Relaxed surfaces of Ag3Sb (Pmmn)

Miller indices refer to the conventional cell with roughly a = 4.9 Å, b = 6.0 Å, c = 5.3 Å. A slab's termination, or an adsorbate's site, needn't be the most stable one. Unless it was free, the lattice is the bulk crystal's, which may come from another functional.

A (001) slab (12 Ag and 4 Sb atoms), relaxed in RPBE:
16
Lattice="4.9768 0 0 0 6.1392 0 0 0 23.4338" pbc="T T F"
Sb 1.244 1.535 7.139
Ag 1.244 4.604 7.389
Ag 3.733 0.068 8.136
Ag 3.733 3.002 8.136
Ag 1.244 0.071 9.817
Ag 1.244 2.998 9.817
Sb 3.733 4.604 10.747
Ag 3.733 1.535 10.883
Ag 1.244 4.604 12.551
Sb 1.244 1.535 12.687
Ag 3.733 3.141 13.617
Ag 3.733 6.068 13.617
Ag 1.244 3.138 15.298
Ag 1.244 6.071 15.298
Ag 3.733 1.535 16.044
Sb 3.733 4.604 16.295

A (001) slab with S added as an adsorbate (24 Ag, 1 S and 8 Sb atoms), relaxed in RPBE with the first 16 atoms held:
33
Lattice="4.9768 6.1392 0 -4.9768 6.1392 0 0 0 23.4338" pbc="T T F"
Sb 1.244 1.535 5.889
Sb 1.244 7.674 5.889
Ag -3.733 4.604 6.139
Ag 1.244 4.604 6.139
Ag -1.244 3.002 6.886
Ag -1.244 6.207 6.886
Ag 3.733 6.207 6.886
Ag -1.244 9.141 6.886
Ag 1.244 2.998 8.567
Ag -3.733 6.211 8.567
Ag 1.244 6.211 8.567
Ag 1.244 9.137 8.567
Sb -1.244 4.604 9.497
Sb 3.733 4.604 9.497
Ag -1.244 1.535 9.633
Ag -1.244 7.674 9.633
Sb 1.244 1.535 11.345
Ag 1.244 4.612 11.407
Sb 1.244 7.674 11.361
Ag 1.244 10.736 11.407
Ag -1.265 3.107 12.371
Ag -1.224 6.102 12.371
Ag 3.712 6.102 12.371
Ag -1.224 9.246 12.371
Ag 1.244 3.282 14.031
Ag -3.733 5.927 14.031
Ag 1.244 6.205 14.18
Ag 1.244 9.143 14.18
Ag -1.187 1.535 14.945
Sb -1.244 4.604 14.942
Sb 3.733 4.604 14.942
Ag -1.302 7.674 14.945
S 1.244 1.535 15.903

A (001) slab with S added as an adsorbate (24 Ag, 1 S and 8 Sb atoms), relaxed in RPBE with the first 16 atoms held:
33
Lattice="4.9768 6.1392 0 -4.9768 6.1392 0 0 0 23.4338" pbc="T T F"
Sb 1.244 1.535 5.889
Sb 1.244 7.674 5.889
Ag -3.733 4.604 6.139
Ag 1.244 4.604 6.139
Ag -1.244 3.002 6.886
Ag -1.244 6.207 6.886
Ag 3.733 6.207 6.886
Ag -1.244 9.141 6.886
Ag 1.244 2.998 8.567
Ag -3.733 6.211 8.567
Ag 1.244 6.211 8.567
Ag 1.244 9.137 8.567
Sb -1.244 4.604 9.497
Sb 3.733 4.604 9.497
Ag -1.244 1.535 9.633
Ag -1.244 7.674 9.633
Ag -3.738 4.633 11.319
Ag 1.25 4.633 11.319
Sb -3.658 7.71 11.53
Sb 1.17 7.71 11.53
Ag -1.244 3.055 12.111
Ag 3.733 6.058 12.318
Ag -1.244 6.103 12.508
Ag -1.244 9.266 12.531
Ag 1.239 3.185 14.088
Ag -3.766 6.124 14.074
Ag 1.277 6.124 14.074
Ag 1.249 9.324 14.088
Ag -1.244 1.549 14.804
Sb -1.244 4.45 14.923
Sb 3.733 4.762 15.123
Ag -1.244 8.03 15.217
S -1.244 6.118 16.722
